Relaxed structures from a DFT study of Al(Me-amd)Cl2 adsorbed on Al/Rh-terminated RhAl(110)

They can include metastable forms and reference structures, such as a clean host or a free molecule. Learned potentials proposed many of the starting structures, and made any amorphous part.

A slab (Al33C4Cl2H9N2Rh32), relaxed in rev-vdW-DF2 with the first 32 atoms held:
82
Lattice="10.3569 0 0 -3.4523 9.7646 0 0 0 25" pbc="T T F"
Rh 0.863 1.221 6
Al 3.452 1.221 6
Rh 6.042 1.221 6
Al 8.631 1.221 6
Al 0 3.662 6
Rh 2.589 3.662 6
Al 5.178 3.662 6
Rh 7.768 3.662 6
Rh -0.863 6.103 6
Al 1.726 6.103 6
Rh 4.315 6.103 6
Al 6.905 6.103 6
Al -1.726 8.544 6
Rh 0.863 8.544 6
Al 3.452 8.544 6
Rh 6.042 8.544 6
Al 0 0 8.114
Rh 2.589 0 8.114
Al 5.178 0 8.114
Rh 7.768 0 8.114
Rh -0.863 2.441 8.114
Al 1.726 2.441 8.114
Rh 4.315 2.441 8.114
Al 6.905 2.441 8.114
Al -1.726 4.882 8.114
Rh 0.863 4.882 8.114
Al 3.452 4.882 8.114
Rh 6.042 4.882 8.114
Rh -2.589 7.324 8.114
Al 0 7.324 8.114
Rh 2.589 7.324 8.114
Al 5.179 7.324 8.114
Rh 0.85 1.235 10.169
Al 3.457 1.223 10.239
Rh 6.054 1.203 10.216
Al 0.003 3.675 10.249
Rh 2.582 3.667 10.183
Al 5.178 3.664 10.23
Rh 7.778 3.653 10.177
Rh -0.863 6.11 10.197
Al 1.709 6.092 10.233
Rh 4.306 6.101 10.166
Al 6.902 6.089 10.228
Al -1.711 8.539 10.226
Rh 0.868 8.538 10.23
Rh 6.028 8.551 10.194
Al 8.624 1.221 10.258
Al 3.454 8.558 10.26
Rh 2.536 0.041 12.21
Rh 4.314 2.468 12.233
Rh 6.043 4.86 12.237
Rh 7.752 7.324 12.21
Al -0.003 0.012 12.337
Rh 7.744 0.007 12.336
Rh -0.854 2.45 12.254
Rh 0.858 4.922 12.26
Rh 2.623 7.319 12.273
Al 1.735 2.49 12.424
Al 6.897 2.456 12.394
Al -1.722 4.883 12.389
Al 5.181 7.253 12.373
Al 3.459 4.904 12.482
Al 5.111 0.023 12.618
Al 0.084 7.384 12.721
H -2.006 6.832 14.482
N -0.281 8.031 14.608
Al 2.89 8.036 14.555
N 1.515 9.529 14.783
H 6.238 1.436 14.922
Cl 4.752 9.3 14.897
C -1.449 7.406 15.245
C 0.369 8.941 15.307
C 5.429 0.978 15.501
H 4.616 1.716 15.582
H -2.145 8.148 15.663
H -1.138 6.699 16.034
Cl 2.68 6.882 16.37
H 5.833 0.743 16.497
H 2.459 0.234 16.582
C -0.118 9.331 16.672
H -0.434 8.443 17.232
H 4.098 0.083 17.255

A slab (Al33C4Cl2H9N2Rh32), relaxed in rev-vdW-DF2 with the first 32 atoms held:
82
Lattice="10.3569 0 0 -3.4523 9.7646 0 0 0 25" pbc="T T F"
Rh 0.863 1.221 6
Al 3.452 1.221 6
Rh 6.042 1.221 6
Al 8.631 1.221 6
Al 0 3.662 6
Rh 2.589 3.662 6
Al 5.178 3.662 6
Rh 7.768 3.662 6
Rh -0.863 6.103 6
Al 1.726 6.103 6
Rh 4.315 6.103 6
Al 6.905 6.103 6
Al -1.726 8.544 6
Rh 0.863 8.544 6
Al 3.452 8.544 6
Rh 6.042 8.544 6
Al 0 0 8.114
Rh 2.589 0 8.114
Al 5.178 0 8.114
Rh 7.768 0 8.114
Rh -0.863 2.441 8.114
Al 1.726 2.441 8.114
Rh 4.315 2.441 8.114
Al 6.905 2.441 8.114
Al -1.726 4.882 8.114
Rh 0.863 4.882 8.114
Al 3.452 4.882 8.114
Rh 6.042 4.882 8.114
Rh -2.589 7.324 8.114
Al 0 7.324 8.114
Rh 2.589 7.324 8.114
Al 5.179 7.324 8.114
Rh 0.857 1.23 10.225
Al 3.442 1.227 10.223
Rh 6.059 1.209 10.195
Al 0.015 3.672 10.234
Rh 2.586 3.658 10.193
Al 5.178 3.67 10.232
Rh 7.774 3.663 10.168
Rh -0.86 6.101 10.181
Al 1.724 6.092 10.246
Rh 4.306 6.109 10.18
Al 6.902 6.098 10.232
Al -1.731 8.543 10.234
Rh 0.881 8.529 10.169
Rh 6.029 8.562 10.218
Al 8.629 1.207 10.263
Al 3.46 8.543 10.261
Rh 4.317 2.432 12.214
Rh 6.035 4.897 12.241
Rh 7.77 7.299 12.232
Rh -0.818 9.736 12.197
Rh 9.454 2.447 12.276
Rh 0.861 4.854 12.252
Rh 2.581 7.311 12.254
Rh 4.346 9.753 12.344
Al 6.889 2.503 12.384
Al 3.446 4.863 12.397
Al -0.008 7.289 12.413
Al 5.187 7.306 12.395
Al 1.726 9.76 12.353
Al 8.621 4.86 12.476
Al -3.364 9.76 12.604
Al 1.649 2.407 12.754
Al 9.222 1.702 14.562
N 1.881 1.95 14.696
N 0.281 0.247 14.79
Cl 7.383 0.4 14.894
H 2.775 3.818 14.978
H 5.873 8.385 15.024
C 1.395 0.892 15.314
H 3.852 2.458 15.365
C 2.812 2.818 15.432
H -2.793 7.992 15.379
C 6.789 8.767 15.487
Cl -1.006 2.866 16.379
H 2.513 2.922 16.484
C 1.993 0.391 16.595
H 6.578 8.944 16.552
H -1.37 9.062 16.571
H 2.987 0.811 16.766
H 1.346 0.653 17.449

A slab (Al33C4Cl2H9N2Rh32), relaxed in rev-vdW-DF2 with the first 32 atoms held:
82
Lattice="10.3569 0 0 -3.4523 9.7646 0 0 0 25" pbc="T T F"
Rh 0.863 1.221 6
Al 3.452 1.221 6
Rh 6.042 1.221 6
Al 8.631 1.221 6
Al 0 3.662 6
Rh 2.589 3.662 6
Al 5.178 3.662 6
Rh 7.768 3.662 6
Rh -0.863 6.103 6
Al 1.726 6.103 6
Rh 4.315 6.103 6
Al 6.905 6.103 6
Al -1.726 8.544 6
Rh 0.863 8.544 6
Al 3.452 8.544 6
Rh 6.042 8.544 6
Al 0 0 8.114
Rh 2.589 0 8.114
Al 5.178 0 8.114
Rh 7.768 0 8.114
Rh -0.863 2.441 8.114
Al 1.726 2.441 8.114
Rh 4.315 2.441 8.114
Al 6.905 2.441 8.114
Al -1.726 4.882 8.114
Rh 0.863 4.882 8.114
Al 3.452 4.882 8.114
Rh 6.042 4.882 8.114
Rh -2.589 7.324 8.114
Al 0 7.324 8.114
Rh 2.589 7.324 8.114
Al 5.179 7.324 8.114
Rh 0.86 1.224 10.192
Al 3.455 1.221 10.234
Rh 6.047 1.217 10.183
Al 8.621 1.209 10.233
Rh 2.561 3.676 10.214
Al 5.184 3.66 10.219
Rh 7.781 3.656 10.196
Rh -0.851 6.078 10.229
Rh 4.302 6.111 10.173
Al 6.91 6.097 10.237
Al -1.723 8.546 10.222
Rh 0.879 8.54 10.173
Al 3.457 8.549 10.245
Rh 6.038 8.545 10.176
Al 0 3.673 10.283
Al 1.72 6.096 10.276
Rh 4.348 2.453 12.22
Rh 6.02 4.877 12.215
Rh -2.596 7.36 12.217
Rh -0.84 9.735 12.224
Rh 7.775 0.009 12.256
Rh -0.846 2.447 12.3
Al 0.019 7.334 12.343
Rh 2.603 7.337 12.262
Al 5.203 0.017 12.417
Al 10.348 0.021 12.432
Al 1.773 2.383 12.444
Rh 0.864 4.857 12.403
Al 3.467 4.891 12.377
Al 5.181 7.335 12.395
Al 6.938 2.45 12.468
Al 8.577 4.86 12.639
Al -0.113 2.972 14.557
N -1.73 5.359 14.567
N 0.529 4.895 14.725
H 6.551 5.179 14.683
Cl 1.895 1.951 14.98
H 2.574 4.534 15.055
C -0.591 5.54 15.208
C 7.368 5.636 15.27
H 2.096 6.231 15.29
H 7.158 6.716 15.337
C 1.788 5.185 15.446
H 7.373 5.183 16.272
Cl 9.155 2.618 16.396
H 0.364 7.023 16.426
H 1.69 4.979 16.525
C -0.51 6.36 16.458
H -1.408 6.971 16.59
H -0.399 5.702 17.335

A slab (Al33C4Cl2H9N2Rh32), relaxed in rev-vdW-DF2 with the first 32 atoms held:
82
Lattice="10.3569 0 0 -3.4523 9.7646 0 0 0 25" pbc="T T F"
Rh 0.863 1.221 6
Al 3.452 1.221 6
Rh 6.042 1.221 6
Al 8.631 1.221 6
Al 0 3.662 6
Rh 2.589 3.662 6
Al 5.178 3.662 6
Rh 7.768 3.662 6
Rh -0.863 6.103 6
Al 1.726 6.103 6
Rh 4.315 6.103 6
Al 6.905 6.103 6
Al -1.726 8.544 6
Rh 0.863 8.544 6
Al 3.452 8.544 6
Rh 6.042 8.544 6
Al 0 0 8.114
Rh 2.589 0 8.114
Al 5.178 0 8.114
Rh 7.768 0 8.114
Rh -0.863 2.441 8.114
Al 1.726 2.441 8.114
Rh 4.315 2.441 8.114
Al 6.905 2.441 8.114
Al -1.726 4.882 8.114
Rh 0.863 4.882 8.114
Al 3.452 4.882 8.114
Rh 6.042 4.882 8.114
Rh -2.589 7.324 8.114
Al 0 7.324 8.114
Rh 2.589 7.324 8.114
Al 5.179 7.324 8.114
Rh 0.897 1.206 10.194
Rh 6.048 1.206 10.227
Al 0.004 3.664 10.246
Rh 2.581 3.666 10.182
Al 5.179 3.676 10.229
Rh 7.777 3.66 10.174
Rh -0.866 6.101 10.182
Al 1.713 6.091 10.231
Rh 4.292 6.112 10.175
Al 6.895 6.091 10.234
Rh 6.028 8.549 10.191
Rh 0.851 8.562 10.206
Al 3.459 1.219 10.283
Al 8.629 1.225 10.252
Al -1.715 8.541 10.255
Al 3.449 8.56 10.264
Rh -0.849 2.455 12.242
Rh 4.309 2.514 12.233
Rh 6.035 4.88 12.242
Rh 7.74 7.308 12.226
Rh 7.751 0.006 12.329
Al 10.338 0.015 12.302
Rh 0.863 4.891 12.259
Rh 2.579 7.359 12.284
Rh 2.545 0.001 12.39
Al 1.732 2.476 12.42
Al 6.915 2.483 12.37
Al 8.615 4.881 12.449
Al 0.019 7.306 12.366
Al 5.159 7.259 12.402
Al 3.452 4.947 12.501
Al 5.11 0.068 12.61
N -0.733 9.408 14.532
Al 2.798 8.142 14.56
H -2.468 8.222 14.632
N 5.035 0.032 14.697
H 6.549 1.512 14.848
Cl 4.755 9.247 14.908
H 0.762 0.165 15.082
C -2.01 9.068 15.174
H 4.926 2.075 15.316
C 0.326 9.514 15.28
C 5.63 1.229 15.372
H -1.923 8.8 16.232
Cl 2.528 6.933 16.322
H 5.897 1.032 16.419
C 0.27 9.367 16.784
H -0.151 8.391 17.06
H 3.096 0.388 17.232
H 1.269 9.413 17.222

A slab (Al33C4Cl2H9N2Rh32), relaxed in rev-vdW-DF2 with the first 32 atoms held:
82
Lattice="10.3569 0 0 -3.4523 9.7646 0 0 0 25" pbc="T T F"
Rh 0.863 1.221 6
Al 3.452 1.221 6
Rh 6.042 1.221 6
Al 8.631 1.221 6
Al 0 3.662 6
Rh 2.589 3.662 6
Al 5.178 3.662 6
Rh 7.768 3.662 6
Rh -0.863 6.103 6
Al 1.726 6.103 6
Rh 4.315 6.103 6
Al 6.905 6.103 6
Al -1.726 8.544 6
Rh 0.863 8.544 6
Al 3.452 8.544 6
Rh 6.042 8.544 6
Al 0 0 8.114
Rh 2.589 0 8.114
Al 5.178 0 8.114
Rh 7.768 0 8.114
Rh -0.863 2.441 8.114
Al 1.726 2.441 8.114
Rh 4.315 2.441 8.114
Al 6.905 2.441 8.114
Al -1.726 4.882 8.114
Rh 0.863 4.882 8.114
Al 3.452 4.882 8.114
Rh 6.042 4.882 8.114
Rh -2.589 7.324 8.114
Al 0 7.324 8.114
Rh 2.589 7.324 8.114
Al 5.179 7.324 8.114
Rh 0.892 1.204 10.199
Rh 6.032 1.227 10.193
Al 8.628 1.227 10.229
Al -0.005 3.666 10.232
Rh 2.601 3.66 10.174
Al 5.182 3.667 10.24
Rh 7.761 3.665 10.182
Rh -0.868 6.118 10.2
Al 1.718 6.104 10.232
Rh 4.321 6.098 10.175
Al 6.902 6.093 10.244
Al 3.453 8.545 10.228
Rh 6.047 8.536 10.168
Rh 0.836 8.558 10.236
Al 3.446 1.206 10.283
Al -1.717 8.538 10.281
Rh 7.793 0.004 12.221
Rh 9.486 2.442 12.235
Rh 0.846 4.899 12.225
Rh 2.593 7.308 12.211
Rh 7.734 7.308 12.248
Al 10.327 0.005 12.348
Rh 4.281 2.411 12.31
Rh 6.017 4.862 12.259
Rh 2.543 0.005 12.431
Al 1.702 2.506 12.381
Al 8.616 4.866 12.411
Al 5.161 7.306 12.407
Al 1.793 9.755 12.425
Al 6.886 2.446 12.462
Al 3.444 4.857 12.451
Al -0.008 7.354 12.661
Al 3.829 1.419 14.519
H 0.711 5.539 14.663
N -0.034 7.5 14.654
N -0.963 9.663 14.678
H 0.896 1.299 14.854
Cl 5.642 0.224 15.148
H -3.029 9.366 15.136
C 1.214 0.352 15.308
C -0.466 8.527 15.33
C 0.555 6.367 15.378
H 1.541 6.636 15.792
Cl 3.304 2.718 16.171
H -0.102 6.009 16.184
H 1.318 0.528 16.388
C -0.408 8.543 16.834
H 0.533 8.092 17.174
H -0.46 9.565 17.224
H -1.236 7.955 17.266
